Relaxed surfaces of RbCuS (P63/mmc)

Miller indices refer to the conventional cell with roughly a = 4.1 Å, c = 9.9 Å. A slab's termination, or an adsorbate's site, needn't be the most stable one. Unless it was free, the lattice is the bulk crystal's, which may come from another functional.

A (11-24) slab (14 Cu, 14 Rb and 14 S atoms), relaxed in r2SCAN:
42
Lattice="6.9034 0 0 0 12.9083 0 0 0 25.3047" pbc="T T F"
Rb 0.007 6.452 7.543
Rb 6.896 12.906 7.543
S 1.107 3.39 7.985
S 5.796 9.844 7.985
Cu 6.05 2.834 8.564
Cu 0.854 9.288 8.564
Cu 2.096 2 9.445
Rb 3.516 5.203 9.361
Cu 4.808 8.454 9.445
Rb 3.387 11.657 9.361
S 4.409 1.905 9.552
S 2.494 8.359 9.552
S 1.076 0.663 10.997
Cu 5.691 0.721 11.002
S 5.827 7.117 10.997
Cu 1.213 7.175 11.002
Rb 0.089 4.037 11.268
Rb 6.814 10.491 11.268
Rb 3.452 2.762 12.652
S 2.378 5.989 12.652
Cu 4.65 5.989 12.652
Rb 3.452 9.216 12.652
Cu 2.253 12.443 12.652
S 4.525 12.443 12.652
Rb 6.814 1.487 14.036
Rb 0.089 7.942 14.036
Cu 1.213 4.803 14.302
S 5.827 4.862 14.307
S 1.076 11.316 14.307
Cu 5.691 11.257 14.302
S 2.494 3.619 15.753
S 4.409 10.073 15.753
Rb 3.387 0.322 15.944
Cu 4.808 3.525 15.859
Rb 3.516 6.776 15.944
Cu 2.096 9.979 15.859
Cu 0.854 2.69 16.741
Cu 6.05 9.144 16.741
S 5.796 2.134 17.32
S 1.107 8.588 17.32
Rb 0.007 5.526 17.762
Rb 6.896 11.981 17.762
